Relaxed structures: In0.5625Al0.4375As0.9375Sb0.0625/In0.5625Al0.4375As0.8125Sb0.1875 on InP(001)

Each layer is strained to the substrate's lattice, and an alloy is one quasirandom cell.

A superlattice of the two layers (Al19As42In29Sb6), relaxed in r2SCAN:
96
Lattice="8.3226 0 0 0 8.3226 0 0 0 36.1377" pbc="T T T"
In 8.315 0.009 0.651
In 0.019 4.173 0.761
Al 4.136 4.269 0.828
Al 4.148 8.225 0.806
As 6.146 4.186 2.216
As 2.13 8.234 2.211
As 6.17 8.309 2.168
As 2.168 4.271 2.267
In 2.12 2.082 3.703
In 6.182 2.064 3.747
Al 2.091 6.26 3.69
In 6.215 6.27 3.787
As 0.133 6.23 5.144
As 0.011 2.113 5.225
As 4.006 6.335 5.226
As 4.127 2.01 5.36
In 0.138 8.309 6.718
Al 4.018 8.297 6.698
In 0.05 4.198 6.8
In 4.118 4.211 6.784
Sb 6.145 8.216 8.199
As 2.201 0.001 8.339
As 6.234 4.266 8.312
As 2.1 4.156 8.433
Al 2.135 2.059 9.74
Al 2.131 6.255 9.723
In 6.194 2.129 9.807
Al 6.204 6.172 9.81
As 0.027 6.256 11.012
As 0.131 2.056 11.131
As 4.142 6.226 11.198
As 4.028 2.076 11.314
In 0.073 4.195 12.611
Al 4.119 4.184 12.615
Al 4.128 8.28 12.618
In 0.055 8.276 12.669
As 6.153 4.15 13.969
As 6.127 8.315 14.016
As 2.205 4.276 14.127
As 2.225 8.193 14.171
In 2.152 2.098 15.575
In 6.178 2.087 15.572
Al 2.167 6.206 15.625
In 6.171 6.217 15.563
As 0.09 6.215 16.922
As 0.006 2.071 17.037
As 4.164 2.172 17.233
As 4.087 6.126 17.17
In 0.076 8.264 18.526
In 8.311 4.186 18.563
Al 4.172 4.158 18.657
In 4.104 8.298 18.655
As 2.148 4.181 20.025
As 6.179 4.126 20.114
As 2.041 8.275 20.227
Sb 6.302 0.034 20.302
In 2.003 2.143 21.631
Al 6.354 2.249 21.679
In 2.079 6.144 21.742
In 6.235 6.089 21.866
Sb 4.25 2.206 23.218
As 8.247 2.251 23.228
As 0.038 6.115 23.38
As 4.115 6.094 23.385
In 0.024 0.06 24.712
Al 8.315 4.14 24.813
In 4.102 8.276 24.782
Al 4.167 4.199 24.903
As 2.061 4.058 26.171
As 6.26 4.169 26.262
As 2.056 0.108 26.369
Sb 6.238 8.31 26.485
Al 2.087 2.157 27.718
In 2.08 6.176 27.73
Al 6.23 2.246 27.811
Al 6.238 6.07 27.833
As 0.025 2.161 29.086
As 4.131 2.251 29.139
As 8.24 6.167 29.198
As 4.239 6.088 29.257
In 0.021 0.025 30.602
In 4.136 0.043 30.581
Al 4.167 4.127 30.745
In 8.312 4.136 30.809
As 2.201 4.175 32.188
As 2.087 8.299 32.177
As 6.119 4.059 32.274
Sb 6.232 0.104 32.351
In 2.064 2.075 33.718
In 2.143 6.238 33.79
Al 6.268 2.216 33.871
In 6.169 6.135 33.874
As 8.27 2.141 35.252
As 0.017 6.207 35.29
Sb 4.197 2.098 35.481
As 4.133 6.236 35.517
